Relaxed structures: Pm-3m PrB6(111) on I41md TaAs(101)

4 cells of PrB6(111) on 6 of TaAs(101), with [1-21] along [010]; the film is strained by +4.0% and +1.8% in the plane and −1.8% along its normal. The learned potential PET-MAD placed the film on the substrate, for up to three pairs of terminations. DFT then relaxed up to 6 Å on each side of the interface, with the rest of the substrate held and the rest of the film rigid, and the same atoms of each slab alone.

The interface (48 As, 120 B, 20 Pr and 48 Ta atoms), relaxed in r2SCAN+rVV10:
236
Lattice="-10.3123 0 0 0 -12.1658 0 0 0 38.4" pbc="T T F"
As -8.616 -10.22 7.122
As -5.178 -10.22 7.122
As -1.741 -10.22 7.122
As -6.897 -4.138 7.122
As -3.459 -4.138 7.122
As -0.022 -4.138 7.122
Ta -10.31 -6.244 8.423
Ta -6.873 -6.244 8.423
Ta -3.435 -6.244 8.423
Ta -8.591 -0.161 8.423
Ta -5.154 -0.161 8.423
Ta -1.717 -0.161 8.423
Ta -6.876 -9.811 9.089
Ta -3.439 -9.811 9.089
Ta -0.001 -9.811 9.089
Ta -8.595 -3.728 9.089
Ta -5.158 -3.728 9.089
Ta -1.72 -3.728 9.089
As -8.592 -7.855 9.606
As -5.155 -7.855 9.606
As -1.717 -7.855 9.606
As -10.311 -1.772 9.606
As -6.873 -1.772 9.606
As -3.436 -1.772 9.606
As -8.594 -11.126 10.577
As -5.157 -11.126 10.577
As -1.719 -11.126 10.577
As -6.875 -5.043 10.577
As -3.438 -5.043 10.577
As -0.001 -5.043 10.577
Ta -6.875 -7.436 11.599
Ta -3.438 -7.436 11.599
Ta 0 -7.436 11.599
Ta -8.594 -1.353 11.599
Ta -5.156 -1.353 11.599
Ta -1.719 -1.353 11.599
Ta -6.874 -10.707 12.456
Ta -3.437 -10.707 12.456
Ta 0.001 -10.707 12.456
Ta -8.593 -4.624 12.456
Ta -5.155 -4.624 12.456
Ta -1.718 -4.624 12.456
As -8.594 -8.835 12.984
As -5.156 -8.835 12.984
As -1.719 -8.835 12.984
As -6.875 -2.752 12.984
As -3.437 -2.752 12.984
As 0 -2.752 12.984
As -8.594 -12.119 13.809
As -5.156 -12.119 13.809
As -1.719 -12.119 13.809
As -6.875 -6.036 13.809
As -3.437 -6.036 13.809
As 0 -6.036 13.809
Ta -10.299 -8.403 14.934
Ta -6.881 -8.386 14.943
Ta -3.448 -8.416 14.928
Ta -8.583 -2.317 14.873
Ta -5.164 -2.326 14.905
Ta -1.715 -2.345 14.883
Ta -10.283 -11.667 15.732
Ta -6.85 -11.653 15.728
Ta -3.459 -11.654 15.72
Ta -8.59 -5.667 15.73
Ta -5.19 -5.627 15.741
Ta -1.699 -5.601 15.731
As -6.925 -3.764 16.235
As -10.243 -3.74 16.243
As -1.719 -9.802 16.303
As -3.454 -3.736 16.251
As -8.565 -9.796 16.368
As -5.184 -9.78 16.387
As -1.73 -0.912 17.005
As -3.441 -6.991 17.077
As -8.489 -0.938 17.063
As -5.16 -0.917 17.124
As -0.027 -7.015 17.169
As -6.89 -7.053 17.255
Ta -5.279 -3.267 18.108
Ta -1.641 -3.237 18.058
Ta -3.412 -9.338 18.231
Ta -10.311 -9.361 18.276
Ta -8.557 -3.226 18.255
Ta -6.981 -9.369 18.486
Ta -10.264 -0.741 18.823
Ta -1.905 -6.455 18.996
Ta -4.935 -6.568 19.076
Ta -3.349 -0.645 19.065
Ta -8.716 -6.93 19.196
Ta -6.819 -0.818 19.155
As -1.672 -10.96 19.373
As -5.105 -10.921 19.418
As -10.286 -4.708 19.417
As -3.433 -4.369 19.401
As -8.689 -11.031 19.483
As -6.911 -4.817 19.455
B -9.76 -8.879 20.712
B -8.249 -2.185 20.813
B -8.06 -8.291 20.91
B -3.174 -7.166 20.904
B -9.788 -3.196 20.976
B -8.084 -9.957 21.1
B -3.05 -5.397 21.149
B -4.632 -0.087 21.125
B -8.072 -3.879 21.163
B -3.015 -11.502 21.287
B -4.585 -6.27 21.304
B -3.159 -1.01 21.32
Pr -5.366 -3.07 21.549
Pr -5.284 -9.009 21.705
Pr -0.472 -0.198 21.803
B -0.796 -9.108 21.922
B -2.407 -8.351 21.925
Pr -0.218 -6.201 21.889
B -7.644 -0.929 21.888
B -2.364 -10.101 22.013
B -7.536 -7.022 21.985
B -0.864 -3.168 22.028
B -6.087 -0.095 21.977
B -7.566 -11.261 22.079
B -7.561 -5.244 22.099
B -2.36 -4.123 22.104
B -2.445 -2.332 22.086
B -6.005 -6.177 22.153
B -1.315 -10.075 23.429
B -1.383 -8.286 23.445
B -6.598 -1.021 23.406
B -8.131 -0.096 23.406
B -6.549 -11.405 23.475
B -2.882 -9.195 23.465
B -6.578 -7.079 23.542
B -8.106 -6.207 23.508
B -1.351 -4.043 23.546
B -2.914 -3.212 23.517
B -1.38 -2.284 23.516
B -6.564 -5.298 23.557
Pr -8.755 -9.191 23.834
Pr -8.747 -3.145 23.789
Pr -3.663 -6.184 23.881
Pr -3.678 -0.064 23.909
B -0.698 -11.348 24.401
B -5.858 -10.147 24.396
B -4.304 -9.229 24.401
B -5.879 -8.346 24.413
B -0.726 -7.076 24.435
B -5.884 -4.039 24.429
B -4.336 -3.16 24.414
B -5.891 -2.262 24.363
B -0.725 -1.002 24.427
B -9.495 -0.108 24.399
B -9.488 -6.199 24.455
B -0.695 -5.288 24.458
B -10.002 -11.372 25.842
B -4.842 -10.13 25.84
B -6.388 -9.246 25.836
B -4.845 -8.343 25.846
B -6.397 -3.126 25.839
B -4.861 -2.233 25.824
B -9.998 -0.992 25.845
B -1.241 -0.084 25.835
B -10.017 -7.088 25.873
B -1.238 -6.191 25.863
B -10.001 -5.303 25.878
B -4.864 -4.029 25.85
Pr -1.938 -9.227 26.27
Pr -7.094 -6.186 26.27
Pr -1.938 -3.144 26.27
Pr -7.094 -0.103 26.27
B -4.173 -11.375 26.765
B -9.329 -10.123 26.765
B -7.798 -9.227 26.771
B -9.329 -8.333 26.765
B -4.173 -7.082 26.765
B -2.642 -6.186 26.771
B -4.173 -5.292 26.765
B -9.329 -4.04 26.765
B -7.798 -3.144 26.771
B -9.329 -2.251 26.765
B -4.173 -0.999 26.765
B -2.642 -0.103 26.771
B -3.152 -11.367 28.204
B -8.309 -10.127 28.204
B -9.851 -9.224 28.201
B -8.308 -8.326 28.204
B -3.152 -7.085 28.204
B -4.695 -6.183 28.201
B -3.152 -5.285 28.204
B -8.309 -4.044 28.204
B -9.851 -3.142 28.201
B -8.308 -2.243 28.204
B -3.152 -1.002 28.204
B -4.695 -0.1 28.201
Pr -5.38 -9.239 28.569
Pr -0.223 -6.198 28.569
Pr -5.38 -3.156 28.569
Pr -0.223 -0.115 28.569
B -7.62 -11.383 29.147
B -2.461 -10.111 29.145
B -2.464 -8.341 29.147
B -7.617 -7.069 29.145
B -7.62 -5.3 29.147
B -2.461 -4.028 29.145
B -2.464 -2.259 29.147
B -7.617 -0.986 29.145
B -0.947 -9.226 29.155
B -6.103 -6.185 29.155
B -0.947 -3.143 29.155
B -6.103 -0.102 29.155
B -6.62 -11.385 30.632
B -1.46 -10.106 30.629
B -2.974 -9.226 30.62
B -1.464 -8.343 30.632
B -6.616 -7.065 30.629
B -8.13 -6.185 30.62
B -6.62 -5.302 30.632
B -1.46 -4.023 30.629
B -2.974 -3.143 30.62
B -1.464 -2.26 30.632
B -6.616 -0.982 30.629
B -8.13 -0.102 30.62
Pr -8.836 -9.226 30.912
Pr -3.68 -6.185 30.912
Pr -8.836 -3.143 30.912
Pr -3.68 -0.102 30.912
B -0.735 -11.451 31.298
B -5.894 -10.04 31.301
B -4.485 -9.23 31.298
B -5.891 -8.409 31.298
B -0.738 -6.999 31.301
B -9.641 -6.188 31.298
B -0.735 -5.368 31.298
B -5.894 -3.957 31.301
B -4.485 -3.147 31.298
B -5.891 -2.326 31.298
B -0.738 -0.916 31.301
B -9.641 -0.105 31.298

The strained slab of Pm-3m PrB6(111) alone (120 B and 20 Pr atoms), relaxed in r2SCAN+rVV10:
140
Lattice="-10.3123 0 0 0 -12.1658 0 0 0 23.04" pbc="T T F"
B -3.079 -11.542 6.559
B -8.236 -10.13 6.559
B -9.656 -9.315 6.56
B -8.235 -8.502 6.559
B -3.079 -7.088 6.559
B -4.5 -6.273 6.56
B -3.079 -5.46 6.559
B -8.236 -4.047 6.559
B -9.656 -3.232 6.56
B -8.235 -2.419 6.559
B -3.079 -1.005 6.559
B -4.5 -0.19 6.56
Pr -5.355 -9.322 7.007
Pr -0.199 -6.278 7.007
Pr -5.356 -3.24 7.007
Pr -0.199 -0.195 7.007
B -7.528 -11.475 7.243
B -2.371 -10.198 7.243
B -2.372 -8.433 7.243
B -7.527 -7.157 7.243
B -7.528 -5.392 7.243
B -2.371 -4.115 7.243
B -2.372 -2.35 7.243
B -7.527 -1.074 7.243
B -0.843 -9.315 7.258
B -5.999 -6.274 7.258
B -0.843 -3.232 7.258
B -5.999 -0.191 7.258
B -6.526 -11.466 8.715
B -1.37 -10.208 8.715
B -2.904 -9.317 8.699
B -1.37 -8.424 8.715
B -6.526 -7.167 8.715
B -8.061 -6.276 8.699
B -6.526 -5.383 8.715
B -1.37 -4.125 8.715
B -2.904 -3.234 8.699
B -1.37 -2.341 8.715
B -6.526 -1.084 8.715
B -8.061 -0.193 8.699
Pr -8.789 -9.315 9.296
Pr -3.632 -6.274 9.296
Pr -8.789 -3.233 9.296
Pr -3.633 -0.192 9.296
B -0.696 -11.459 9.64
B -5.852 -10.215 9.64
B -4.304 -9.317 9.641
B -5.852 -8.418 9.64
B -0.696 -7.173 9.64
B -9.461 -6.275 9.641
B -0.696 -5.376 9.64
B -5.852 -4.132 9.64
B -4.304 -3.234 9.641
B -5.852 -2.335 9.64
B -0.696 -1.09 9.64
B -9.461 -0.192 9.641
B -9.985 -11.463 11.082
B -4.829 -10.211 11.081
B -6.369 -9.316 11.077
B -4.829 -8.422 11.082
B -9.985 -7.17 11.081
B -1.213 -6.274 11.077
B -9.985 -5.38 11.082
B -4.829 -4.129 11.081
B -6.369 -3.233 11.077
B -4.829 -2.339 11.082
B -9.985 -1.087 11.081
B -1.213 -0.191 11.077
Pr -1.912 -9.316 11.506
Pr -7.069 -6.274 11.506
Pr -1.912 -3.233 11.506
Pr -7.069 -0.192 11.506
B -4.148 -11.463 12.001
B -9.303 -10.211 12.001
B -7.772 -9.316 12.007
B -9.304 -8.422 12.001
B -4.147 -7.17 12.001
B -2.616 -6.274 12.007
B -4.148 -5.38 12.001
B -9.303 -4.129 12.001
B -7.772 -3.233 12.007
B -9.304 -2.339 12.001
B -4.147 -1.087 12.001
B -2.616 -0.191 12.007
B -3.127 -11.456 13.441
B -8.283 -10.215 13.44
B -9.826 -9.313 13.437
B -8.283 -8.414 13.441
B -3.127 -7.174 13.44
B -4.67 -6.271 13.437
B -3.127 -5.373 13.441
B -8.283 -4.133 13.44
B -9.826 -3.23 13.437
B -8.283 -2.331 13.441
B -3.127 -1.091 13.44
B -4.67 -0.188 13.437
Pr -5.354 -9.328 13.805
Pr -0.198 -6.286 13.805
Pr -5.354 -3.245 13.805
Pr -0.198 -0.203 13.805
B -7.595 -11.471 14.383
B -2.436 -10.199 14.382
B -0.922 -9.315 14.392
B -2.438 -8.43 14.383
B -7.592 -7.158 14.382
B -6.078 -6.273 14.392
B -7.595 -5.388 14.383
B -2.436 -4.116 14.382
B -0.922 -3.232 14.392
B -2.438 -2.347 14.383
B -7.592 -1.075 14.382
B -6.078 -0.19 14.392
B -6.594 -11.473 15.869
B -1.434 -10.195 15.865
B -2.949 -9.315 15.857
B -1.438 -8.432 15.869
B -6.59 -7.153 15.865
B -8.105 -6.273 15.857
B -6.594 -5.391 15.869
B -1.434 -4.112 15.865
B -2.949 -3.232 15.857
B -1.438 -2.349 15.869
B -6.59 -1.07 15.865
B -8.105 -0.19 15.857
Pr -8.811 -9.315 16.148
Pr -3.655 -6.274 16.148
Pr -8.811 -3.232 16.148
Pr -3.655 -0.191 16.148
B -0.71 -11.539 16.535
B -5.869 -10.129 16.537
B -4.459 -9.318 16.534
B -5.866 -8.498 16.535
B -0.712 -7.087 16.537
B -9.615 -6.277 16.534
B -0.71 -5.456 16.535
B -5.869 -4.046 16.537
B -4.459 -3.235 16.534
B -5.866 -2.415 16.535
B -0.712 -1.004 16.537
B -9.615 -0.194 16.534

The interface (48 As, 120 B, 20 Pr and 48 Ta atoms), relaxed in r2SCAN+rVV10:
236
Lattice="-10.3123 0 0 0 -12.1658 0 0 0 38.4" pbc="T T F"
Ta -8.596 -12.031 7.361
Ta -5.158 -12.031 7.361
Ta -1.721 -12.031 7.361
Ta -6.877 -5.949 7.361
Ta -3.44 -5.949 7.361
Ta -0.002 -5.949 7.361
Ta -6.875 -9.868 8.044
Ta -3.437 -9.868 8.044
Ta 0 -9.868 8.044
Ta -8.594 -3.785 8.044
Ta -5.156 -3.785 8.044
Ta -1.719 -3.785 8.044
As -8.594 -7.788 8.334
As -5.156 -7.788 8.334
As -1.719 -7.788 8.334
As -6.875 -1.706 8.334
As -3.437 -1.706 8.334
As 0 -1.706 8.334
As -8.593 -11.035 9.564
As -5.155 -11.035 9.564
As -1.718 -11.035 9.564
As -6.874 -4.952 9.564
As -3.437 -4.952 9.564
As 0.001 -4.952 9.564
Ta -6.875 -7.396 10.411
Ta -3.438 -7.396 10.411
Ta -0.001 -7.396 10.411
Ta -8.594 -1.312 10.411
Ta -5.157 -1.312 10.411
Ta -1.719 -1.312 10.411
Ta -10.311 -10.656 11.388
Ta -6.873 -10.656 11.388
Ta -3.436 -10.656 11.388
Ta -8.592 -4.574 11.388
Ta -5.155 -4.574 11.388
Ta -1.717 -4.574 11.388
As -8.594 -8.747 11.842
As -5.156 -8.747 11.842
As -1.719 -8.747 11.842
As -6.875 -2.664 11.842
As -3.437 -2.664 11.842
As 0 -2.664 11.842
As -8.594 -12.119 12.682
As -5.156 -12.119 12.682
As -1.719 -12.119 12.682
As -6.875 -6.036 12.682
As -3.437 -6.036 12.682
As 0 -6.036 12.682
Ta -6.875 -8.397 13.778
Ta -3.437 -8.397 13.778
Ta 0 -8.397 13.778
Ta -8.594 -2.314 13.778
Ta -5.156 -2.314 13.778
Ta -1.719 -2.314 13.778
Ta -6.877 -11.673 14.616
Ta -3.419 -11.658 14.616
Ta -0.015 -11.671 14.612
Ta -8.603 -5.591 14.596
Ta -5.152 -5.595 14.599
Ta -1.716 -5.591 14.593
As -6.893 -3.719 15.13
As -3.42 -3.71 15.142
As -8.609 -9.807 15.151
As -5.127 -9.795 15.197
As -1.718 -9.786 15.215
As -0.015 -3.717 15.168
As -6.879 -7.005 15.922
As -3.418 -7.023 15.932
As -0.009 -6.995 15.949
As -8.636 -0.93 15.983
As -5.124 -0.89 15.963
As -1.712 -0.895 16.031
Ta -5.182 -3.255 16.993
Ta -10.286 -9.337 17.122
Ta -6.887 -9.341 17.053
Ta -8.599 -3.303 17.099
Ta -1.718 -3.274 17.11
Ta -3.403 -9.314 17.23
Ta -5.139 -6.423 17.734
Ta -8.562 -6.439 17.793
Ta -1.748 -6.412 17.789
Ta -6.87 -0.36 17.777
Ta -3.469 -0.316 17.919
Ta -10.308 -0.458 18.013
As -8.567 -10.709 18.54
As -3.517 -4.565 18.454
As -0.015 -4.707 18.646
As -6.811 -4.63 18.596
As -1.615 -10.685 18.66
As -5.242 -10.64 18.656
As -6.83 -7.906 19.124
As -10.289 -7.821 19.137
As -5.23 -1.85 19.101
As -8.422 -1.957 19.181
As -3.503 -7.64 19.251
As -1.88 -1.817 19.27
B -1.002 -11.465 20.699
B -0.936 -5.415 20.711
B -6.019 -10.322 20.832
B -2.434 -6.42 20.758
B -6.292 -4.229 20.757
B -0.787 -1.023 20.812
B -0.827 -7.163 20.915
B -7.657 -3.066 20.898
B -5.992 -2.512 20.93
B -2.435 -0.309 20.895
B -7.528 -9.53 21.012
B -6.126 -8.568 20.971
Pr -3.218 -9.763 21.209
Pr -8.254 -12.143 21.301
Pr -8.476 -6.239 21.266
Pr -3.339 -3.504 21.29
B -0.274 -10.268 21.716
B -3.894 -6.324 21.719
B -5.518 -5.493 21.67
B -0.321 -4.125 21.698
B -5.388 -11.586 21.774
B -9.024 -9.423 21.772
B -0.233 -8.48 21.812
B -5.431 -7.256 21.77
B -9.053 -3.257 21.804
B -0.221 -2.338 21.763
B -5.375 -1.224 21.847
B -3.848 -0.346 21.805
B -4.375 -11.565 23.226
B -9.585 -10.321 23.201
B -0.788 -9.417 23.19
B -9.54 -8.54 23.227
B -4.397 -7.217 23.172
B -5.953 -6.334 23.181
B -4.452 -5.421 23.162
B -9.602 -4.2 23.18
B -0.827 -3.282 23.167
B -9.605 -2.409 23.237
B -5.929 -0.265 23.22
B -4.398 -1.161 23.277
Pr -1.48 -6.434 23.512
Pr -6.684 -3.286 23.537
Pr -6.613 -9.263 23.644
Pr -1.473 -0.326 23.592
B -8.896 -11.561 24.11
B -3.726 -10.276 24.099
B -2.195 -9.396 24.104
B -3.727 -8.481 24.093
B -8.887 -7.257 24.111
B -7.357 -6.346 24.107
B -8.918 -5.464 24.097
B -3.759 -4.193 24.099
B -2.212 -3.317 24.109
B -3.74 -2.424 24.141
B -8.889 -1.17 24.125
B -7.349 -0.264 24.124
B -7.877 -11.539 25.548
B -2.717 -10.28 25.542
B -4.257 -9.383 25.53
B -2.712 -8.494 25.535
B -7.869 -7.237 25.546
B -9.42 -6.354 25.536
B -7.884 -5.45 25.537
B -2.719 -4.221 25.533
B -9.412 -0.271 25.546
B -4.258 -3.317 25.551
B -2.716 -2.43 25.556
B -7.872 -1.165 25.55
Pr -10.116 -9.394 25.969
Pr -4.96 -6.352 25.969
Pr -10.116 -3.311 25.969
Pr -4.96 -0.269 25.969
B -2.039 -11.541 26.464
B -7.195 -10.289 26.464
B -5.664 -9.394 26.471
B -7.195 -8.5 26.464
B -2.038 -7.248 26.464
B -0.507 -6.352 26.471
B -2.039 -5.458 26.464
B -7.195 -4.207 26.464
B -5.664 -3.311 26.471
B -7.195 -2.417 26.464
B -2.038 -1.165 26.464
B -0.507 -0.269 26.471
B -1.018 -11.534 27.904
B -6.174 -10.293 27.903
B -7.717 -9.391 27.901
B -6.174 -8.492 27.904
B -1.018 -7.252 27.903
B -2.561 -6.349 27.901
B -1.018 -5.451 27.904
B -6.174 -4.21 27.903
B -7.717 -3.308 27.901
B -6.174 -2.409 27.904
B -1.018 -1.169 27.903
B -2.561 -0.267 27.901
Pr -3.245 -9.406 28.268
Pr -8.401 -6.364 28.268
Pr -3.245 -3.323 28.268
Pr -8.401 -0.281 28.268
B -5.486 -11.549 28.846
B -0.327 -10.277 28.845
B -0.33 -8.508 28.846
B -5.483 -7.236 28.845
B -5.486 -5.466 28.846
B -0.327 -4.194 28.845
B -0.33 -2.425 28.846
B -5.483 -1.153 28.845
B -9.125 -9.393 28.855
B -3.969 -6.351 28.855
B -9.125 -3.31 28.855
B -3.969 -0.268 28.855
B -4.485 -11.551 30.332
B -9.638 -10.273 30.328
B -0.84 -9.393 30.32
B -9.642 -8.51 30.332
B -4.481 -7.231 30.328
B -5.996 -6.351 30.32
B -4.485 -5.468 30.332
B -9.638 -4.19 30.328
B -0.84 -3.31 30.32
B -9.642 -2.427 30.332
B -4.481 -1.148 30.328
B -5.996 -0.268 30.32
Pr -6.702 -9.393 30.611
Pr -1.546 -6.351 30.611
Pr -6.702 -3.31 30.611
Pr -1.546 -0.269 30.611
B -8.913 -11.617 30.998
B -3.76 -10.207 31
B -2.35 -9.396 30.997
B -3.757 -8.576 30.998
B -8.916 -7.165 31
B -7.506 -6.355 30.997
B -8.913 -5.534 30.998
B -3.76 -4.124 31
B -2.35 -3.313 30.997
B -3.757 -2.493 30.998
B -8.916 -1.082 31
B -7.506 -0.272 30.997
